Relaxed structures from a DFT study of these cases:
- a 2-atom Ti cluster on Ta(110)
- a single Ti adatom on Ta(110)
- a 3-atom Ti cluster on Ta(110)
- a 4-atom Ti cluster on Ta(110)
- a 5-atom Ti cluster on Ta(110)
- a 6-atom Ti cluster on Ta(110)

They can include metastable forms and reference structures, such as a clean host or a free molecule. Learned potentials proposed many of the starting structures, and made any amorphous part.

A slab (Ta96Ti6, net moment 6.4 μB), relaxed in r2SCAN+rVV10 with the first 48 atoms held:
102
Lattice="11.4114 -8.0691 0 7.6076 10.7588 0 0 0 25.5" pbc="T T F"
Ta 7.608 -5.379 2
Ta 10.46 -5.379 2
Ta 3.804 -2.69 2
Ta 6.657 -2.69 2
Ta 9.51 -2.69 2
Ta 12.362 -2.69 2
Ta 0 0 2
Ta 2.853 0 2
Ta 5.706 0 2
Ta 8.559 0 2
Ta 11.411 0 2
Ta 14.264 0 2
Ta 1.902 2.69 2
Ta 4.755 2.69 2
Ta 7.608 2.69 2
Ta 10.46 2.69 2
Ta 13.313 2.69 2
Ta 16.166 2.69 2
Ta 3.804 5.379 2
Ta 6.657 5.379 2
Ta 9.51 5.379 2
Ta 12.362 5.379 2
Ta 5.706 8.069 2
Ta 8.559 8.069 2
Ta 9.51 -6.724 4.329
Ta 5.706 -4.035 4.329
Ta 8.559 -4.035 4.329
Ta 11.411 -4.035 4.329
Ta 1.902 -1.345 4.329
Ta 4.755 -1.345 4.329
Ta 7.608 -1.345 4.329
Ta 10.46 -1.345 4.329
Ta 13.313 -1.345 4.329
Ta 0.951 1.345 4.329
Ta 3.804 1.345 4.329
Ta 6.657 1.345 4.329
Ta 9.51 1.345 4.329
Ta 12.362 1.345 4.329
Ta 15.215 1.345 4.329
Ta 2.853 4.035 4.329
Ta 5.706 4.035 4.329
Ta 8.559 4.035 4.329
Ta 11.411 4.035 4.329
Ta 14.264 4.035 4.329
Ta 4.755 6.724 4.329
Ta 7.608 6.724 4.329
Ta 10.46 6.724 4.329
Ta 6.657 9.414 4.329
Ta 10.439 -5.367 6.621
Ta 9.491 -2.68 6.649
Ta 12.353 -2.67 6.617
Ta 2.871 -0.01 6.649
Ta 14.247 0.003 6.619
Ta 1.923 2.677 6.621
Ta 10.455 2.692 6.639
Ta 13.291 2.701 6.649
Ta 16.147 2.695 6.606
Ta 3.824 5.374 6.606
Ta 6.679 5.368 6.649
Ta 9.515 5.377 6.639
Ta 5.722 8.066 6.619
Ta 7.617 10.739 6.617
Ta 3.798 -2.686 6.658
Ta 6.659 -2.692 6.669
Ta 5.704 0.002 6.669
Ta 8.565 -0.004 6.658
Ta 11.399 0.015 6.658
Ta 4.774 2.679 6.651
Ta 7.609 2.687 6.652
Ta 12.361 5.382 6.652
Ta 15.196 5.391 6.652
Ta 8.571 8.054 6.658
Ta 8.513 -4.013 8.919
Ta 11.411 -4.035 8.92
Ta 14.28 -3.99 8.925
Ta 1.92 -1.354 8.914
Ta 4.789 -1.372 8.927
Ta 7.574 -1.318 8.928
Ta 10.443 -1.335 8.914
Ta 13.352 -1.251 8.94
Ta 0.952 1.345 8.92
Ta 3.85 1.323 8.919
Ta 6.702 1.328 8.932
Ta 15.107 1.331 8.858
Ta 9.506 1.358 8.909
Ta 5.735 4.021 8.929
Ta 8.575 4.025 8.897
Ta 11.396 4.044 8.897
Ta 14.235 4.048 8.929
Ta 17.101 3.99 8.925
Ta 4.864 6.739 8.858
Ta 10.464 6.711 8.909
Ta 13.268 6.741 8.932
Ta 6.619 9.32 8.94
Ta 12.292 1.405 8.959
Ta 7.678 6.665 8.959
Ti 15.18 -2.631 10.935
Ti 16.204 2.628 10.935
Ti 11.408 -8.043 10.954
Ti 10.466 -5.413 10.985
Ti 13.308 -5.347 10.985
Ti 12.367 -2.716 10.954

A slab (Ta96Ti6, net moment 1.9 μB), relaxed in r2SCAN+rVV10 with the first 48 atoms held:
102
Lattice="11.4114 -8.0691 0 7.6076 10.7588 0 0 0 25.5" pbc="T T F"
Ta 7.608 -5.379 2
Ta 10.46 -5.379 2
Ta 3.804 -2.69 2
Ta 6.657 -2.69 2
Ta 9.51 -2.69 2
Ta 12.362 -2.69 2
Ta 0 0 2
Ta 2.853 0 2
Ta 5.706 0 2
Ta 8.559 0 2
Ta 11.411 0 2
Ta 14.264 0 2
Ta 1.902 2.69 2
Ta 4.755 2.69 2
Ta 7.608 2.69 2
Ta 10.46 2.69 2
Ta 13.313 2.69 2
Ta 16.166 2.69 2
Ta 3.804 5.379 2
Ta 6.657 5.379 2
Ta 9.51 5.379 2
Ta 12.362 5.379 2
Ta 5.706 8.069 2
Ta 8.559 8.069 2
Ta 9.51 -6.724 4.329
Ta 5.706 -4.035 4.329
Ta 8.559 -4.035 4.329
Ta 11.411 -4.035 4.329
Ta 1.902 -1.345 4.329
Ta 4.755 -1.345 4.329
Ta 7.608 -1.345 4.329
Ta 10.46 -1.345 4.329
Ta 13.313 -1.345 4.329
Ta 0.951 1.345 4.329
Ta 3.804 1.345 4.329
Ta 6.657 1.345 4.329
Ta 9.51 1.345 4.329
Ta 12.362 1.345 4.329
Ta 15.215 1.345 4.329
Ta 2.853 4.035 4.329
Ta 5.706 4.035 4.329
Ta 8.559 4.035 4.329
Ta 11.411 4.035 4.329
Ta 14.264 4.035 4.329
Ta 4.755 6.724 4.329
Ta 7.608 6.724 4.329
Ta 10.46 6.724 4.329
Ta 6.657 9.414 4.329
Ta 7.593 -5.365 6.642
Ta 10.481 -5.358 6.601
Ta 6.648 -2.686 6.647
Ta 9.483 -2.699 6.625
Ta 12.357 -2.713 6.624
Ta 0.026 -0.001 6.638
Ta 2.863 -0.007 6.642
Ta 5.699 0.002 6.631
Ta 8.54 0.006 6.641
Ta 11.397 0.008 6.618
Ta 14.286 0.017 6.628
Ta 1.913 2.683 6.646
Ta 4.757 2.691 6.642
Ta 10.452 2.703 6.647
Ta 13.309 2.708 6.641
Ta 16.152 2.666 6.622
Ta 3.809 5.361 6.648
Ta 5.712 8.069 6.639
Ta 11.413 8.064 6.642
Ta 7.606 2.694 6.666
Ta 6.655 5.378 6.659
Ta 9.509 5.381 6.683
Ta 12.357 5.38 6.662
Ta 8.564 8.066 6.659
Ta 9.567 -6.648 8.753
Ta 10.378 -1.367 8.848
Ta 13.225 -1.42 8.838
Ta 11.444 -4.072 8.912
Ta 5.676 -4.006 8.925
Ta 8.493 -3.996 8.928
Ta 1.945 -1.368 8.922
Ta 4.772 -1.342 8.88
Ta 7.6 -1.32 8.928
Ta 0.999 1.322 8.933
Ta 3.788 1.347 8.888
Ta 6.603 1.346 8.898
Ta 12.36 1.337 8.916
Ta 9.471 1.368 8.907
Ta 2.881 3.997 8.932
Ta 5.733 4.016 8.922
Ta 11.372 4.039 8.931
Ta 14.273 4.09 8.943
Ta 4.737 6.683 8.937
Ta 7.63 6.714 8.912
Ta 10.484 6.737 8.929
Ta 6.712 9.454 8.926
Ta 8.531 4.043 8.953
Ta 15.258 1.363 9.109
Ti 16.485 3.112 10.92
Ti 14.151 -0.432 10.968
Ti 11.286 0.137 10.954
Ti 13.354 2.582 11.011
Ti 5.754 8.08 10.99
Ti 15.32 1.432 12.324

A slab (Ta96Ti6, net moment 2.7 μB), relaxed in RPBE with the first 48 atoms held:
102
Lattice="11.5673 -8.1793 0 7.7115 10.9058 0 0 0 25.8483" pbc="T T F"
Ta 7.712 -5.453 2.027
Ta 10.603 -5.452 2.027
Ta 3.856 -2.727 2.027
Ta 6.748 -2.727 2.027
Ta 9.64 -2.727 2.027
Ta 12.531 -2.727 2.027
Ta 0 0 2.027
Ta 2.892 0 2.027
Ta 5.784 0 2.027
Ta 8.676 0 2.027
Ta 11.567 0 2.027
Ta 14.459 0 2.027
Ta 1.928 2.727 2.027
Ta 4.82 2.727 2.027
Ta 7.712 2.727 2.027
Ta 10.603 2.727 2.027
Ta 13.495 2.727 2.027
Ta 16.387 2.727 2.027
Ta 3.856 5.452 2.027
Ta 6.748 5.452 2.027
Ta 9.64 5.452 2.027
Ta 12.531 5.452 2.027
Ta 5.784 8.179 2.027
Ta 8.676 8.179 2.027
Ta 9.64 -6.816 4.388
Ta 5.784 -4.09 4.388
Ta 8.676 -4.09 4.388
Ta 11.567 -4.09 4.388
Ta 1.928 -1.363 4.388
Ta 4.82 -1.363 4.388
Ta 7.712 -1.363 4.388
Ta 10.603 -1.363 4.388
Ta 13.495 -1.363 4.388
Ta 0.964 1.363 4.388
Ta 3.856 1.363 4.388
Ta 6.748 1.363 4.388
Ta 9.64 1.363 4.388
Ta 12.531 1.363 4.388
Ta 15.423 1.363 4.388
Ta 2.892 4.09 4.388
Ta 5.784 4.09 4.388
Ta 8.676 4.09 4.388
Ta 11.567 4.09 4.388
Ta 14.459 4.09 4.388
Ta 4.82 6.816 4.388
Ta 7.712 6.816 4.388
Ta 10.603 6.816 4.388
Ta 6.748 9.542 4.388
Ta 10.598 -5.479 6.716
Ta 7.723 -5.436 6.721
Ta 3.848 -2.719 6.733
Ta 6.725 -2.74 6.716
Ta 9.625 -2.747 6.721
Ta 12.534 -2.741 6.718
Ta 0.009 -0.005 6.733
Ta 2.894 0.002 6.725
Ta 5.776 0.015 6.744
Ta 8.661 -0.002 6.718
Ta 11.562 -0.008 6.703
Ta 14.482 -0.006 6.719
Ta 1.945 2.724 6.744
Ta 7.696 2.733 6.749
Ta 10.59 2.747 6.72
Ta 13.497 2.729 6.702
Ta 16.41 2.724 6.727
Ta 3.867 5.44 6.749
Ta 12.521 5.474 6.727
Ta 8.673 8.176 6.737
Ta 4.823 2.731 6.776
Ta 6.749 5.454 6.781
Ta 9.633 5.459 6.754
Ta 5.791 8.176 6.754
Ta 9.693 -6.844 9.04
Ta 11.577 -4.196 8.971
Ta 8.679 -4.084 9.049
Ta 5.74 -4.048 9.04
Ta 1.935 -1.354 8.996
Ta 7.608 -1.39 8.971
Ta 13.465 -1.381 9.022
Ta 16.382 -1.36 9.031
Ta 4.772 -1.346 9.023
Ta 0.996 1.324 9.023
Ta 9.633 1.329 9.023
Ta 3.851 1.356 9.025
Ta 12.556 1.398 9.028
Ta 8.68 4.086 9.031
Ta 14.508 4.159 8.959
Ta 7.718 6.825 9.039
Ta 10.576 6.854 9.024
Ta 6.793 9.529 9.024
Ta 10.524 -1.476 9.137
Ta 6.742 1.368 9.062
Ta 15.461 1.444 9.075
Ta 2.898 4.086 9.062
Ta 5.787 4.095 9.069
Ta 11.631 4.153 9.074
Ti 12.273 -2.644 11.045
Ti 8.839 -0.216 11.045
Ti 13.515 2.753 11.045
Ti 14.476 -0.114 11.091
Ti 10.49 2.705 11.091
Ti 11.679 0.158 11.19

A slab (Ta96Ti6), relaxed in PBEsol with the first 48 atoms held:
102
Lattice="11.3674 -8.038 0 7.5783 10.7173 0 0 0 25.4016" pbc="T T F"
Ta 7.579 -5.358 1.992
Ta 10.42 -5.358 1.992
Ta 3.789 -2.68 1.992
Ta 6.631 -2.68 1.992
Ta 9.473 -2.68 1.992
Ta 12.314 -2.68 1.992
Ta 0 0 1.992
Ta 2.842 0 1.992
Ta 5.684 0 1.992
Ta 8.526 0 1.992
Ta 11.367 0 1.992
Ta 14.209 0 1.992
Ta 1.895 2.68 1.992
Ta 4.737 2.68 1.992
Ta 7.579 2.68 1.992
Ta 10.42 2.68 1.992
Ta 13.262 2.68 1.992
Ta 16.104 2.68 1.992
Ta 3.789 5.358 1.992
Ta 6.631 5.358 1.992
Ta 9.473 5.358 1.992
Ta 12.314 5.358 1.992
Ta 5.684 8.038 1.992
Ta 8.526 8.038 1.992
Ta 9.473 -6.698 4.312
Ta 5.684 -4.019 4.312
Ta 8.526 -4.019 4.312
Ta 11.367 -4.019 4.312
Ta 1.895 -1.34 4.312
Ta 4.737 -1.34 4.312
Ta 7.579 -1.34 4.312
Ta 10.42 -1.34 4.312
Ta 13.262 -1.34 4.312
Ta 0.947 1.34 4.312
Ta 3.789 1.34 4.312
Ta 6.631 1.34 4.312
Ta 9.473 1.34 4.312
Ta 12.314 1.34 4.312
Ta 15.156 1.34 4.312
Ta 2.842 4.019 4.312
Ta 5.684 4.019 4.312
Ta 8.526 4.019 4.312
Ta 11.367 4.019 4.312
Ta 14.209 4.019 4.312
Ta 4.737 6.698 4.312
Ta 7.579 6.698 4.312
Ta 10.42 6.698 4.312
Ta 6.631 9.378 4.312
Ta 10.413 -5.384 6.603
Ta 7.586 -5.348 6.61
Ta 3.783 -2.672 6.615
Ta 6.609 -2.694 6.603
Ta 9.457 -2.702 6.601
Ta 12.321 -2.694 6.604
Ta 0.009 -0.004 6.615
Ta 2.843 0.002 6.604
Ta 5.677 0.017 6.625
Ta 8.509 0.001 6.604
Ta 11.363 -0.007 6.577
Ta 14.236 -0.009 6.595
Ta 1.913 2.678 6.625
Ta 7.559 2.692 6.629
Ta 10.403 2.701 6.596
Ta 13.264 2.683 6.584
Ta 16.126 2.674 6.608
Ta 3.807 5.344 6.629
Ta 9.464 5.365 6.638
Ta 12.302 5.378 6.608
Ta 5.692 8.032 6.637
Ta 8.524 8.036 6.617
Ta 4.739 2.684 6.656
Ta 6.634 5.363 6.669
Ta 11.383 -4.124 8.831
Ta 7.474 -1.361 8.831
Ta 13.232 -1.363 8.843
Ta 1.903 -1.328 8.848
Ta 9.461 1.303 8.843
Ta 14.252 4.08 8.828
Ta 9.523 -6.726 8.893
Ta 5.641 -3.981 8.893
Ta 8.532 -4.01 8.9
Ta 4.689 -1.319 8.872
Ta 0.983 1.302 8.872
Ta 3.782 1.33 8.873
Ta 6.621 1.353 8.909
Ta 12.332 1.363 8.854
Ta 15.194 1.419 8.91
Ta 2.858 4.014 8.909
Ta 5.687 4.024 8.921
Ta 8.524 4.017 8.887
Ta 11.43 4.081 8.911
Ta 4.736 6.696 8.887
Ta 7.589 6.713 8.892
Ta 10.389 6.741 8.874
Ta 6.681 9.362 8.874
Ta 10.348 -1.442 8.955
Ti 12.047 -2.567 10.839
Ti 8.72 -0.216 10.839
Ti 14.205 -0.097 10.851
Ti 10.332 2.643 10.851
Ti 13.244 2.652 10.859
Ti 11.485 0.167 10.995

A slab (Ta96Ti6, net moment 3.2 μB), relaxed in RPBE with the first 48 atoms held:
102
Lattice="11.5673 -8.1793 0 7.7115 10.9058 0 0 0 25.8483" pbc="T T F"
Ta 7.712 -5.453 2.027
Ta 10.603 -5.452 2.027
Ta 3.856 -2.727 2.027
Ta 6.748 -2.727 2.027
Ta 9.64 -2.727 2.027
Ta 12.531 -2.727 2.027
Ta 0 0 2.027
Ta 2.892 0 2.027
Ta 5.784 0 2.027
Ta 8.676 0 2.027
Ta 11.567 0 2.027
Ta 14.459 0 2.027
Ta 1.928 2.727 2.027
Ta 4.82 2.727 2.027
Ta 7.712 2.727 2.027
Ta 10.603 2.727 2.027
Ta 13.495 2.727 2.027
Ta 16.387 2.727 2.027
Ta 3.856 5.452 2.027
Ta 6.748 5.452 2.027
Ta 9.64 5.452 2.027
Ta 12.531 5.452 2.027
Ta 5.784 8.179 2.027
Ta 8.676 8.179 2.027
Ta 9.64 -6.816 4.388
Ta 5.784 -4.09 4.388
Ta 8.676 -4.09 4.388
Ta 11.567 -4.09 4.388
Ta 1.928 -1.363 4.388
Ta 4.82 -1.363 4.388
Ta 7.712 -1.363 4.388
Ta 10.603 -1.363 4.388
Ta 13.495 -1.363 4.388
Ta 0.964 1.363 4.388
Ta 3.856 1.363 4.388
Ta 6.748 1.363 4.388
Ta 9.64 1.363 4.388
Ta 12.531 1.363 4.388
Ta 15.423 1.363 4.388
Ta 2.892 4.09 4.388
Ta 5.784 4.09 4.388
Ta 8.676 4.09 4.388
Ta 11.567 4.09 4.388
Ta 14.459 4.09 4.388
Ta 4.82 6.816 4.388
Ta 7.712 6.816 4.388
Ta 10.603 6.816 4.388
Ta 6.748 9.542 4.388
Ta 7.698 -5.441 6.737
Ta 10.625 -5.43 6.695
Ta 12.529 -2.753 6.708
Ta 6.739 -2.721 6.737
Ta 9.616 -2.731 6.716
Ta 0.023 -0.001 6.729
Ta 2.9 -0.007 6.731
Ta 5.779 0.004 6.724
Ta 8.66 0.014 6.738
Ta 11.556 0.001 6.696
Ta 14.481 0.01 6.724
Ta 1.94 2.718 6.735
Ta 4.825 2.731 6.738
Ta 10.591 2.739 6.74
Ta 13.493 2.74 6.738
Ta 16.373 2.7 6.713
Ta 3.858 5.435 6.746
Ta 5.787 8.18 6.727
Ta 11.569 8.175 6.733
Ta 7.713 2.731 6.757
Ta 6.748 5.456 6.758
Ta 9.638 5.456 6.77
Ta 12.525 5.45 6.756
Ta 8.679 8.174 6.751
Ta 9.694 -6.737 8.883
Ta 5.755 -4.063 9.026
Ta 8.609 -4.06 9.031
Ta 11.612 -4.121 9.017
Ta 13.388 -1.452 8.994
Ta 1.968 -1.387 9.025
Ta 4.835 -1.357 8.986
Ta 10.508 -1.394 8.953
Ta 7.683 -1.342 9.032
Ta 1.006 1.346 9.037
Ta 3.839 1.361 8.993
Ta 6.711 1.366 9.003
Ta 9.633 1.374 9.04
Ta 12.546 1.359 8.999
Ta 18.352 1.419 9.031
Ta 2.929 4.044 9.037
Ta 5.819 4.072 9.033
Ta 8.659 4.099 9.048
Ta 11.543 4.093 9.036
Ta 7.729 6.826 9.033
Ta 10.62 6.826 9.031
Ta 14.48 4.139 9.077
Ta 4.808 6.78 9.062
Ta 15.472 1.38 9.232
Ti 11.605 -0.022 10.992
Ti 14.521 -0.529 11.141
Ti 17.342 0.118 11.135
Ti 13.51 2.545 11.141
Ti 16.639 3.114 11.09
Ti 15.423 1.412 12.546

A slab (Ta96Ti6, net moment 1.6 μB), relaxed in PBEsol with the first 48 atoms held:
102
Lattice="11.3674 -8.038 0 7.5783 10.7173 0 0 0 25.4016" pbc="T T F"
Ta 7.579 -5.358 1.992
Ta 10.42 -5.358 1.992
Ta 3.789 -2.68 1.992
Ta 6.631 -2.68 1.992
Ta 9.473 -2.68 1.992
Ta 12.314 -2.68 1.992
Ta 0 0 1.992
Ta 2.842 0 1.992
Ta 5.684 0 1.992
Ta 8.526 0 1.992
Ta 11.367 0 1.992
Ta 14.209 0 1.992
Ta 1.895 2.68 1.992
Ta 4.737 2.68 1.992
Ta 7.579 2.68 1.992
Ta 10.42 2.68 1.992
Ta 13.262 2.68 1.992
Ta 16.104 2.68 1.992
Ta 3.789 5.358 1.992
Ta 6.631 5.358 1.992
Ta 9.473 5.358 1.992
Ta 12.314 5.358 1.992
Ta 5.684 8.038 1.992
Ta 8.526 8.038 1.992
Ta 9.473 -6.698 4.312
Ta 5.684 -4.019 4.312
Ta 8.526 -4.019 4.312
Ta 11.367 -4.019 4.312
Ta 1.895 -1.34 4.312
Ta 4.737 -1.34 4.312
Ta 7.579 -1.34 4.312
Ta 10.42 -1.34 4.312
Ta 13.262 -1.34 4.312
Ta 0.947 1.34 4.312
Ta 3.789 1.34 4.312
Ta 6.631 1.34 4.312
Ta 9.473 1.34 4.312
Ta 12.314 1.34 4.312
Ta 15.156 1.34 4.312
Ta 2.842 4.019 4.312
Ta 5.684 4.019 4.312
Ta 8.526 4.019 4.312
Ta 11.367 4.019 4.312
Ta 14.209 4.019 4.312
Ta 4.737 6.698 4.312
Ta 7.579 6.698 4.312
Ta 10.42 6.698 4.312
Ta 6.631 9.378 4.312
Ta 7.562 -5.347 6.62
Ta 10.439 -5.338 6.578
Ta 6.623 -2.674 6.619
Ta 9.454 -2.684 6.599
Ta 12.318 -2.703 6.593
Ta 0.025 -0.003 6.608
Ta 2.85 -0.007 6.613
Ta 5.677 0.005 6.606
Ta 8.508 0.018 6.619
Ta 11.357 0.003 6.573
Ta 14.233 0.007 6.61
Ta 1.904 2.672 6.614
Ta 4.741 2.688 6.619
Ta 7.58 2.683 6.641
Ta 10.405 2.691 6.623
Ta 13.257 2.69 6.622
Ta 16.09 2.653 6.595
Ta 3.793 5.344 6.638
Ta 6.633 5.361 6.639
Ta 12.306 5.353 6.637
Ta 5.691 8.037 6.606
Ta 8.531 8.03 6.633
Ta 11.37 8.034 6.612
Ta 9.473 5.361 6.652
Ta 9.523 -6.617 8.739
Ta 10.33 -1.378 8.791
Ta 4.748 -1.335 8.838
Ta 3.773 1.341 8.843
Ta 12.33 1.331 8.84
Ta 11.41 -4.054 8.866
Ta 5.651 -3.993 8.874
Ta 8.455 -3.99 8.884
Ta 1.939 -1.365 8.876
Ta 13.165 -1.433 8.857
Ta 7.543 -1.312 8.88
Ta 0.99 1.32 8.886
Ta 6.588 1.343 8.855
Ta 9.454 1.351 8.888
Ta 2.878 3.964 8.888
Ta 5.721 4.007 8.885
Ta 8.51 4.027 8.899
Ta 11.332 4.027 8.886
Ta 14.218 4.067 8.916
Ta 4.742 6.675 8.899
Ta 7.602 6.697 8.884
Ta 10.439 6.711 8.881
Ta 6.678 9.426 8.864
Ta 15.206 1.363 9.055
Ti 11.367 -0.069 10.758
Ti 14.208 -0.431 10.948
Ti 17.045 0.136 10.92
Ti 13.274 2.47 10.934
Ti 16.374 3.054 10.877
Ti 15.177 1.387 12.225
